Relaxed structures from a DFT study of CH3CH2NHCH3 adsorbed on Ru(0001)

They can include metastable forms and reference structures, such as a clean host or a free molecule. Learned potentials proposed many of the starting structures, and made any amorphous part.

A slab (C3H9NRu64), relaxed in rev-vdW-DF2 with the first 32 atoms held:
77
Lattice="10.8425 0 0 -5.4212 9.3898 0 0 0 25" pbc="T T F"
Ru 0 1.565 6
Ru 2.711 1.565 6
Ru 5.421 1.565 6
Ru 8.132 1.565 6
Ru -1.355 3.912 6
Ru 1.355 3.912 6
Ru 4.066 3.912 6
Ru 6.777 3.912 6
Ru -2.711 6.26 6
Ru 0 6.26 6
Ru 2.711 6.26 6
Ru 5.421 6.26 6
Ru -4.066 8.607 6
Ru -1.355 8.607 6
Ru 1.355 8.607 6
Ru 4.066 8.607 6
Ru 1.355 0.783 8.138
Ru 4.066 0.783 8.138
Ru 6.777 0.783 8.138
Ru 9.487 0.783 8.138
Ru 0 3.13 8.138
Ru 2.711 3.13 8.138
Ru 5.421 3.13 8.138
Ru 8.132 3.13 8.138
Ru -1.355 5.477 8.138
Ru 1.355 5.477 8.138
Ru 4.066 5.477 8.138
Ru 6.777 5.477 8.138
Ru -2.711 7.825 8.138
Ru 0 7.825 8.138
Ru 2.711 7.825 8.138
Ru 5.421 7.825 8.138
Ru 0.007 1.565 10.271
Ru 2.715 1.562 10.262
Ru 5.43 1.56 10.267
Ru 8.139 1.56 10.264
Ru -1.346 3.909 10.273
Ru 1.358 3.907 10.273
Ru 4.072 3.907 10.268
Ru 6.782 3.909 10.273
Ru -2.701 6.255 10.271
Ru 0.006 6.255 10.263
Ru 2.717 6.255 10.272
Ru 5.429 6.255 10.264
Ru -4.059 8.605 10.266
Ru -1.347 8.604 10.268
Ru 1.362 8.605 10.267
Ru 4.073 8.605 10.273
Ru 1.376 0.759 12.322
Ru 4.064 0.786 12.335
Ru 6.78 0.776 12.332
Ru 9.484 0.754 12.327
Ru 2.742 3.124 12.322
Ru 5.416 3.124 12.332
Ru 8.112 3.131 12.33
Ru -1.364 5.502 12.324
Ru 1.375 5.495 12.326
Ru 4.069 5.473 12.331
Ru 6.779 5.48 12.329
Ru -2.706 7.825 12.334
Ru 0.003 7.82 12.332
Ru 2.71 7.826 12.334
Ru 5.427 7.824 12.331
Ru -0.006 3.133 12.411
H 8.217 3.234 14.641
H 1.018 2.526 14.656
N 0.126 3.044 14.655
H 9.878 1.257 14.8
H 1.256 4.808 14.919
H -0.493 5.002 15.198
C 0.362 4.329 15.348
C -0.856 2.191 15.385
C 8.638 2.847 15.595
H 7.922 2.111 15.984
H 8.682 3.696 16.292
H -0.416 1.914 16.362
H 0.52 4.168 16.43

A slab (C3H9NRu64), relaxed in rev-vdW-DF2 with the first 32 atoms held:
77
Lattice="10.8425 0 0 -5.4212 9.3898 0 0 0 25" pbc="T T F"
Ru 0 1.565 6
Ru 2.711 1.565 6
Ru 5.421 1.565 6
Ru 8.132 1.565 6
Ru -1.355 3.912 6
Ru 1.355 3.912 6
Ru 4.066 3.912 6
Ru 6.777 3.912 6
Ru -2.711 6.26 6
Ru 0 6.26 6
Ru 2.711 6.26 6
Ru 5.421 6.26 6
Ru -4.066 8.607 6
Ru -1.355 8.607 6
Ru 1.355 8.607 6
Ru 4.066 8.607 6
Ru 1.355 0.783 8.138
Ru 4.066 0.783 8.138
Ru 6.777 0.783 8.138
Ru 9.487 0.783 8.138
Ru 0 3.13 8.138
Ru 2.711 3.13 8.138
Ru 5.421 3.13 8.138
Ru 8.132 3.13 8.138
Ru -1.355 5.477 8.138
Ru 1.355 5.477 8.138
Ru 4.066 5.477 8.138
Ru 6.777 5.477 8.138
Ru -2.711 7.825 8.138
Ru 0 7.825 8.138
Ru 2.711 7.825 8.138
Ru 5.421 7.825 8.138
Ru 0.006 1.56 10.269
Ru 2.72 1.561 10.262
Ru 5.425 1.565 10.271
Ru 8.14 1.562 10.263
Ru -1.35 3.907 10.272
Ru 1.363 3.907 10.268
Ru 4.076 3.906 10.272
Ru 6.782 3.908 10.27
Ru -2.706 6.254 10.272
Ru 0.008 6.256 10.264
Ru 2.718 6.256 10.273
Ru 5.429 6.255 10.262
Ru -4.061 8.604 10.267
Ru -1.348 8.604 10.268
Ru 1.363 8.604 10.274
Ru 4.073 8.603 10.268
Ru 1.365 0.785 12.335
Ru 4.049 0.756 12.324
Ru 6.785 0.758 12.326
Ru 9.489 0.78 12.332
Ru 0.004 3.123 12.335
Ru 2.688 3.124 12.324
Ru 8.163 3.137 12.323
Ru -1.354 5.475 12.332
Ru 1.36 5.473 12.332
Ru 4.053 5.494 12.324
Ru 6.798 5.495 12.326
Ru -2.71 7.825 12.333
Ru 0.001 7.823 12.332
Ru 2.719 7.823 12.335
Ru 5.422 7.82 12.333
Ru 5.431 3.13 12.404
H 6.478 1.256 14.625
N 5.364 3.036 14.641
H 4.456 2.557 14.736
H 4.428 4.916 14.886
H 7.365 2.693 15.176
H 6.195 4.91 15.151
C 6.4 2.165 15.258
C 5.265 4.347 15.321
H 5.092 4.233 16.403
C 6.101 1.734 16.689
H 5.12 1.238 16.752
H 6.863 1.01 17.011
H 6.117 2.573 17.398

A slab (C3H9NRu64), relaxed in rev-vdW-DF2 with the first 32 atoms held:
77
Lattice="10.8425 0 0 -5.4212 9.3898 0 0 0 25" pbc="T T F"
Ru 0 1.565 6
Ru 2.711 1.565 6
Ru 5.421 1.565 6
Ru 8.132 1.565 6
Ru -1.355 3.912 6
Ru 1.355 3.912 6
Ru 4.066 3.912 6
Ru 6.777 3.912 6
Ru -2.711 6.26 6
Ru 0 6.26 6
Ru 2.711 6.26 6
Ru 5.421 6.26 6
Ru -4.066 8.607 6
Ru -1.355 8.607 6
Ru 1.355 8.607 6
Ru 4.066 8.607 6
Ru 1.355 0.783 8.138
Ru 4.066 0.783 8.138
Ru 6.777 0.783 8.138
Ru 9.487 0.783 8.138
Ru 0 3.13 8.138
Ru 2.711 3.13 8.138
Ru 5.421 3.13 8.138
Ru 8.132 3.13 8.138
Ru -1.355 5.477 8.138
Ru 1.355 5.477 8.138
Ru 4.066 5.477 8.138
Ru 6.777 5.477 8.138
Ru -2.711 7.825 8.138
Ru 0 7.825 8.138
Ru 2.711 7.825 8.138
Ru 5.421 7.825 8.138
Ru 0.004 1.557 10.272
Ru 2.717 1.56 10.268
Ru 5.431 1.558 10.272
Ru 8.143 1.557 10.274
Ru -1.35 3.907 10.262
Ru 1.362 3.909 10.273
Ru 4.071 3.91 10.264
Ru 6.786 3.909 10.271
Ru -2.703 6.255 10.268
Ru 0.007 6.257 10.263
Ru 2.718 6.254 10.273
Ru 5.429 6.258 10.269
Ru -4.062 8.605 10.264
Ru -1.347 8.602 10.269
Ru 1.362 8.606 10.263
Ru 4.074 8.606 10.273
Ru 1.385 0.773 12.322
Ru 4.07 0.778 12.334
Ru 6.753 0.79 12.326
Ru 2.717 3.13 12.329
Ru 5.427 3.127 12.331
Ru 8.114 3.147 12.323
Ru 0.014 3.151 12.324
Ru -1.352 5.474 12.333
Ru 1.353 5.475 12.331
Ru 4.072 5.47 12.329
Ru 6.783 5.476 12.335
Ru -2.71 7.824 12.332
Ru 0 7.824 12.331
Ru 2.698 7.805 12.33
Ru 5.441 7.808 12.326
Ru 9.501 0.778 12.422
H 2.618 7.826 14.562
N 9.516 0.851 14.685
H -0.61 2.853 14.729
H 8.548 1.164 14.842
H 5.085 8.388 14.905
H 0.62 1.592 15.062
C -0.425 1.888 15.235
C 4.291 8.957 15.424
C 3.022 8.145 15.549
H 3.215 7.222 16.114
H 2.22 8.71 16.052
H -0.595 2.019 16.319
H 4.671 9.195 16.434
